Relaxed structures from a DFT study of one Ru atom on free-standing monolayer 1T-PtS2 with one S vacancy in the upper face

They can include metastable forms and reference structures, such as a clean host or a free molecule. Learned potentials proposed many of the starting structures, and made any amorphous part.

A slab (Pt16RuS31), relaxed in r2SCAN+rVV10:
48
Lattice="14.0943 0 0 -7.0471 12.206 0 0 0 16" pbc="T T F"
S 3.566 8.081 6.119
S 1.728 11.265 6.121
S 5.417 11.272 6.077
S 0.042 2.056 6.183
S 3.573 2.068 6.21
S 7.076 2.069 6.245
S 10.487 2.091 6.194
S -1.753 5.098 6.223
S 1.789 5.103 6.21
S 5.324 5.102 6.243
S 7.05 8.041 6.188
S -3.514 8.148 6.222
S 0.033 8.163 6.205
S -5.251 11.223 6.182
S -1.739 11.214 6.211
S 8.823 5.099 6.261
Pt 3.582 10.212 7.188
Pt 1.757 1.021 7.387
Pt 12.451 1.024 7.369
Pt 0.027 4.083 7.442
Pt 1.804 7.131 7.443
Pt -3.503 10.197 7.442
Pt 0.025 10.212 7.444
Pt 7.107 10.281 7.369
Pt 5.283 1.036 7.471
Pt 8.817 1.032 7.479
Pt 3.534 4.067 7.471
Pt 7.066 4.086 7.508
Pt 10.595 4.072 7.488
Pt -1.737 7.141 7.46
Pt 5.297 7.13 7.475
Pt 8.818 7.148 7.485
S 1.876 9.226 8.643
S 5.286 9.275 8.628
S 3.623 12.154 8.632
S 3.49 0.016 8.692
S 7.055 0.01 8.723
S -1.701 3.011 8.68
S 1.754 3.025 8.692
S 5.286 3.058 8.738
S -3.489 6.131 8.727
S 0.034 6.13 8.704
S 3.532 6.115 8.721
S -5.297 9.236 8.678
S -1.728 9.18 8.704
S 8.835 3.058 8.753
S 7.06 6.132 8.751
Ru 3.568 10.2 9.923

A slab (Pt16RuS31), relaxed in r2SCAN+rVV10:
48
Lattice="14.0943 0 0 -7.0471 12.206 0 0 0 16" pbc="T T F"
Ru 12.141 1.128 6.216
S 10.334 2.17 6.948
S 7.019 2.047 7.215
S 3.562 2.053 7.221
S -1.755 5.069 7.219
S 1.755 5.065 7.235
S 5.274 5.092 7.243
S 8.784 5.103 7.215
S -3.517 8.128 7.226
S 0.004 8.135 7.225
S 7.05 8.096 7.221
S 3.538 8.154 7.235
S -5.268 11.179 7.201
S -1.75 11.188 7.226
S 1.78 11.191 7.22
S -0.1 1.949 7.343
S 5.309 11.319 7.343
Pt 1.752 0.959 8.415
Pt 8.828 1.027 8.441
Pt 10.572 4.047 8.441
Pt 7.093 10.21 8.415
Pt 5.277 1.013 8.484
Pt 3.506 4.048 8.494
Pt -0.023 4.055 8.489
Pt 7.038 4.074 8.48
Pt -1.756 7.111 8.474
Pt 1.768 7.117 8.472
Pt 5.294 7.145 8.493
Pt 8.808 7.13 8.484
Pt -3.509 10.163 8.467
Pt 0.01 10.17 8.475
Pt 3.524 10.198 8.49
Pt 12.476 0.934 8.843
S 7.07 0.004 9.715
S 1.732 2.981 9.716
S 5.282 3.046 9.735
S 8.817 3.047 9.694
S 0.009 6.093 9.716
S 3.524 6.103 9.726
S 7.05 6.108 9.735
S 10.578 6.081 9.715
S -1.749 9.147 9.718
S -5.289 9.188 9.71
S 1.775 9.151 9.716
S 5.331 9.215 9.716
S -3.554 12.192 9.71
S 10.545 0.008 9.784
S 12.313 3.07 9.783

A slab (Pt16RuS31, net moment 2 μB), relaxed in r2SCAN+rVV10:
48
Lattice="14.0943 0 0 -7.0471 12.206 0 0 0 16" pbc="T T F"
Ru 14.092 0.001 5.986
S -0.001 1.961 7.335
S -5.353 11.228 7.336
S 5.348 11.227 7.334
S 7.045 2.041 7.507
S 3.558 2.056 7.466
S 10.532 2.056 7.465
S -1.766 5.098 7.487
S 1.762 5.098 7.487
S 5.288 5.084 7.507
S 8.802 5.084 7.507
S -3.517 8.131 7.488
S -0.002 8.139 7.5
S 3.513 8.131 7.488
S 7.045 8.097 7.466
S -1.753 11.186 7.488
S 1.749 11.186 7.488
Pt 1.721 0.996 8.618
Pt 12.37 0.996 8.617
Pt 7.045 10.217 8.618
Pt 5.264 1.015 8.739
Pt 8.826 1.015 8.739
Pt -0.002 4.082 8.714
Pt 3.509 4.055 8.739
Pt 10.581 4.054 8.738
Pt -1.762 7.123 8.748
Pt 1.757 7.123 8.748
Pt 5.29 7.14 8.739
Pt 8.8 7.14 8.739
Pt -3.516 10.167 8.714
Pt -0.002 10.17 8.748
Pt 3.511 10.167 8.714
Pt 7.045 4.07 8.761
S 3.442 0.002 9.932
S 10.649 0.002 9.932
S 1.72 2.984 9.932
S 12.37 2.983 9.932
S 5.323 9.224 9.932
S 8.767 9.225 9.933
S 7.045 0.009 9.981
S 5.272 3.046 9.999
S 8.818 3.046 9.999
S -0.002 6.144 10.014
S 3.528 6.1 9.98
S 7.045 6.117 9.999
S 10.562 6.1 9.98
S -1.73 9.136 10.014
S 1.725 9.136 10.014

A slab (Pt16RuS31), relaxed in r2SCAN+rVV10:
48
Lattice="14.0943 0 0 -7.0471 12.206 0 0 0 16" pbc="T T F"
S -0.002 2.025 6.709
S 7.045 2.035 6.725
S 3.606 2.084 6.663
S 10.484 2.084 6.663
S -1.767 5.085 6.719
S 1.763 5.085 6.719
S 5.283 5.088 6.726
S 8.807 5.088 6.726
S 7.045 8.043 6.666
S -3.529 8.137 6.721
S -0.002 8.138 6.715
S 3.525 8.137 6.72
S -5.297 11.195 6.71
S -1.764 11.193 6.72
S 1.76 11.193 6.72
S 5.293 11.195 6.711
Pt 1.781 1.031 7.913
Pt 12.309 1.031 7.914
Pt 7.045 10.149 7.917
Pt 5.284 1.02 7.972
Pt 8.806 1.02 7.972
Pt -0.002 4.067 7.957
Pt 3.524 4.07 7.972
Pt 7.045 4.069 7.968
Pt 10.566 4.07 7.972
Pt -1.764 7.121 7.966
Pt 1.761 7.121 7.966
Pt 5.285 7.12 7.974
Pt 8.805 7.119 7.974
Pt -3.528 10.174 7.959
Pt -0.002 10.173 7.966
Pt 3.524 10.175 7.959
S 3.498 0.003 9.203
S 10.592 0.003 9.203
S 1.749 3.032 9.203
S 12.341 3.032 9.203
S 5.284 3.053 9.221
S 8.806 3.053 9.221
S -3.52 6.106 9.226
S -0.002 6.101 9.211
S 3.516 6.107 9.226
S 7.045 6.103 9.222
S -1.766 9.157 9.211
S 1.762 9.157 9.211
S 5.296 9.175 9.205
S 8.794 9.176 9.205
S -0.002 12.201 9.226
Ru -0.001 0.006 9.337

A slab (Pt16RuS31), relaxed in r2SCAN+rVV10:
48
Lattice="14.0943 0 0 -7.0471 12.206 0 0 0 16" pbc="T T F"
Pt 6.588 9.897 6.449
S 4.988 11.492 6.571
S 7.138 7.737 6.674
S 0.034 2.073 6.95
S 3.583 8.154 6.917
S 10.532 2.095 7.008
S 8.842 5.025 7.025
S -1.754 5.097 7.021
S 1.798 5.102 7
S 5.287 5.071 7.046
S -3.505 8.139 6.998
S 0.018 8.16 6.995
S -1.784 11.197 7.046
S 1.728 11.224 6.98
S 3.522 2.039 7.061
S 7.024 2.025 7.055
S -5.426 11.156 7.057
Pt 12.409 1.055 8.119
Pt 3.582 10.226 8.115
Pt 1.645 0.979 8.248
Pt 0.032 4.087 8.234
Pt 5.356 7.146 8.191
Pt 8.832 7.11 8.217
Pt 1.809 7.154 8.212
Pt 5.242 1.006 8.315
Pt 8.831 1.028 8.266
Pt 3.529 4.072 8.286
Pt 7.054 4.056 8.286
Pt 10.602 4.069 8.304
Pt -1.737 7.137 8.255
Pt -3.569 10.154 8.259
Pt 0.011 10.189 8.255
Ru 7.171 10.693 8.77
S 5.424 9.303 9.306
S 10.676 0.006 9.416
S 1.86 9.194 9.441
S 8.709 9.201 9.431
S 7.058 0.004 9.519
S -1.674 2.995 9.49
S 1.742 3.034 9.5
S 8.827 3.05 9.541
S -3.497 6.137 9.531
S 0.051 6.136 9.484
S 7.073 6.124 9.482
S 3.569 6.172 9.484
S -1.756 9.164 9.504
S -3.63 12.186 9.524
S 5.281 3.056 9.551

A slab (Pt16RuS31, net moment 2 μB), relaxed in r2SCAN+rVV10:
48
Lattice="14.0943 0 0 -7.0471 12.206 0 0 0 16" pbc="T T F"
S 3.637 2.149 6.448
S 7.134 2.021 6.491
S -0.001 2.071 6.541
S 8.873 4.994 6.502
S -1.779 11.175 6.542
S 10.586 2.061 6.569
S -1.784 5.141 6.591
S 1.751 5.132 6.568
S 5.299 5.132 6.558
S 6.995 8.023 6.633
S -0.03 8.158 6.6
S 1.846 11.172 6.598
S 3.527 8.147 6.68
S -3.628 8.236 6.712
S -5.353 11.25 6.689
S 5.389 11.146 6.768
Pt 1.807 1.106 7.682
Pt 5.329 1.06 7.731
Pt 7.078 4.04 7.749
Pt 8.866 1.019 7.812
Pt 12.397 1.037 7.797
Pt -0.009 4.108 7.805
Pt 3.522 4.093 7.793
Pt 10.594 4.067 7.837
Pt 8.761 7.008 7.781
Pt -0.003 10.198 7.818
Pt 1.724 7.14 7.86
Pt 5.222 7.058 7.933
Pt -1.808 7.174 7.856
Pt 3.546 10.171 7.944
Pt -3.553 10.298 7.933
Ru 7.147 11.264 8.263
Pt 7.149 8.754 8.879
S 7.061 0.034 9.032
S 3.564 0.205 9.013
S 8.812 3.045 9.046
S 1.758 3.068 9.011
S 5.31 3.061 9.001
S 10.636 0.042 9.116
S -1.719 3.046 9.064
S 7.047 6.006 9.139
S -0.044 6.13 9.079
S 3.441 6.057 9.13
S 10.531 6.121 9.086
S -1.756 9.219 9.108
S 1.698 9.172 9.122
S 4.932 8.993 9.485
S -5.31 10.126 9.552

A slab (Pt16RuS31), relaxed in r2SCAN+rVV10:
48
Lattice="14.0943 0 0 -7.0471 12.206 0 0 0 16" pbc="T T F"
S -0.002 2.057 6.442
S 3.576 2.083 6.471
S 7.045 2.075 6.52
S 10.515 2.083 6.472
S -1.772 5.119 6.498
S 1.768 5.119 6.498
S 5.308 5.136 6.548
S 8.783 5.136 6.549
S 7.045 8.117 6.533
S -0.002 8.152 6.495
S -5.262 11.237 6.468
S -1.802 11.235 6.473
S 1.799 11.236 6.473
S 5.258 11.238 6.468
S -3.535 8.153 6.551
S 3.532 8.153 6.55
Ru 7.045 10.245 7.234
Pt 1.71 1.031 7.649
Pt 12.381 1.031 7.65
Pt -0.002 4.088 7.716
Pt -0.002 10.211 7.705
Pt 5.262 1.045 7.759
Pt 8.829 1.046 7.759
Pt 3.512 4.075 7.751
Pt 7.045 4.098 7.801
Pt 10.578 4.075 7.752
Pt -1.755 7.139 7.769
Pt 1.751 7.139 7.769
Pt -3.52 10.195 7.778
Pt 3.517 10.195 7.778
Pt 5.255 7.156 7.852
Pt 8.836 7.156 7.852
S 3.455 0.044 8.984
S 7.045 0.018 8.979
S 10.635 0.044 8.984
S -1.731 3.03 8.955
S 1.727 3.03 8.955
S 5.268 3.066 9.021
S 8.822 3.067 9.021
S -3.491 6.083 9.028
S -0.002 6.107 9
S 3.487 6.083 9.028
S -1.732 9.204 8.986
S 1.729 9.204 8.986
S 7.045 6.133 9.079
S -4.882 9.034 9.355
S 4.878 9.033 9.355
Pt 7.045 9.607 9.558

A slab (Pt16RuS31, net moment 2 μB), relaxed in r2SCAN+rVV10:
48
Lattice="14.0943 0 0 -7.0471 12.206 0 0 0 16" pbc="T T F"
S -4.955 11.212 6.544
S 4.952 11.211 6.544
Ru 7.045 10.37 6.635
S 7.045 8.182 6.662
S -0.002 1.938 6.827
S 3.577 2.057 6.9
S 10.513 2.057 6.9
S -1.766 5.049 6.926
S 1.762 5.049 6.926
S -3.521 8.12 6.922
S 3.517 8.12 6.922
S -1.726 11.161 6.946
S 1.722 11.161 6.946
S 7.045 2.051 6.957
S 5.278 5.119 6.976
S 8.811 5.119 6.976
S -0.002 8.107 6.966
Pt 1.717 0.871 8.025
Pt 12.373 0.871 8.025
Pt -0.002 3.981 8.124
Pt -3.524 10.16 8.142
Pt 3.52 10.16 8.142
Pt 5.275 1.004 8.184
Pt 8.815 1.004 8.184
Pt 3.515 4.04 8.19
Pt 10.575 4.039 8.19
Pt 7.045 4.09 8.208
Pt -1.77 7.081 8.186
Pt 1.766 7.081 8.186
Pt 5.318 7.203 8.177
Pt 8.771 7.203 8.177
Pt -0.002 10.14 8.224
Pt 7.046 10.917 9.03
S 1.722 2.892 9.351
S 12.368 2.892 9.35
S 5.282 3.04 9.437
S 8.808 3.04 9.437
S -0.002 6.021 9.413
S 3.55 6.1 9.42
S 10.54 6.1 9.42
S 7.045 6.172 9.425
S -5.331 9.293 9.422
S 5.326 9.293 9.422
S -3.584 12.179 9.366
S -0.002 12.195 9.442
S 3.579 12.179 9.365
S -1.8 9.113 9.456
S 1.795 9.113 9.456

A slab (Pt16RuS31), relaxed in r2SCAN+rVV10:
48
Lattice="14.0943 0 0 -7.0471 12.206 0 0 0 16" pbc="T T F"
S 7.031 7.518 5.39
Pt 7.045 8.092 7.401
S 0.001 2.125 8.052
S 3.563 2.132 8.095
S 7.048 2.101 8.128
S 10.533 2.133 8.095
S -1.771 5.178 8.075
S 1.772 5.178 8.075
S 5.283 5.154 8.093
S 8.812 5.157 8.094
S -3.533 8.236 8.065
S 0 8.231 8.095
S 3.533 8.235 8.063
S -5.378 11.246 8.131
S 5.381 11.246 8.13
S -1.783 11.281 8.119
S 1.785 11.281 8.119
Ru 7.049 9.807 8.943
Pt 1.677 1.097 9.29
Pt 12.419 1.097 9.289
Pt 3.517 4.146 9.346
Pt 7.048 4.146 9.349
Pt 10.579 4.146 9.346
Pt 0 4.163 9.305
Pt -1.775 7.218 9.323
Pt 1.775 7.218 9.322
Pt 5.294 7.205 9.297
Pt 8.8 7.208 9.299
Pt -3.571 10.268 9.333
Pt 0.001 10.265 9.346
Pt 3.573 10.268 9.331
Pt 5.255 1.095 9.378
Pt 8.842 1.095 9.378
S -1.722 3.098 10.549
S 1.723 3.098 10.549
S 7.047 6.216 10.531
S 5.392 9.277 10.501
S 8.704 9.279 10.504
S 3.429 0.088 10.59
S 7.048 0.082 10.61
S 10.667 0.087 10.589
S 5.279 3.141 10.608
S 8.817 3.141 10.608
S -3.538 6.202 10.564
S 0 6.194 10.575
S 3.539 6.202 10.563
S -1.785 9.249 10.573
S 1.787 9.249 10.573

A slab (Pt16RuS31), relaxed in r2SCAN+rVV10:
48
Lattice="14.0943 0 0 -7.0471 12.206 0 0 0 16" pbc="T T F"
S 6.867 2.089 6.434
S 10.335 2.172 6.407
S 8.673 5.218 6.433
S 5.213 5.13 6.508
S 3.554 2.048 6.552
S -3.484 8.115 6.611
S 7.052 8.108 6.552
S -5.259 11.176 6.631
S -1.721 11.169 6.612
S -1.716 4.999 6.698
S 1.677 5.08 6.658
S 0.024 8.126 6.662
S 3.489 8.218 6.657
S 1.862 11.197 6.698
S -0.021 1.931 6.782
S 5.367 11.263 6.782
Pt 8.656 1.108 7.667
Pt 6.975 4.112 7.695
Pt 10.417 4.16 7.666
Pt 5.27 1.012 7.832
Pt 3.508 4.067 7.814
Pt 5.281 7.139 7.814
Pt 8.807 7.139 7.831
Pt 1.799 0.97 7.851
Pt -1.735 7.084 7.883
Pt 1.762 7.122 7.912
Pt -3.48 10.149 7.857
Pt 0.047 10.171 7.883
Pt 7.108 10.167 7.852
Pt 0.014 3.965 8.01
Pt 3.623 10.215 8.009
Ru 13.231 0.501 8.425
Pt 10.987 1.798 8.666
S 5.29 3.075 9.03
S 8.765 3.079 9.031
S 7.031 6.091 9.03
S 7.076 0.039 9.064
S 1.872 2.986 9.136
S 3.548 6.091 9.094
S 10.553 6.062 9.064
S -1.725 9.136 9.111
S 5.399 9.096 9.136
S -5.25 9.155 9.103
S -3.504 12.178 9.103
S 0.011 6.081 9.18
S 1.789 9.161 9.179
S -1.128 2.551 9.593
S 4.276 11.912 9.592
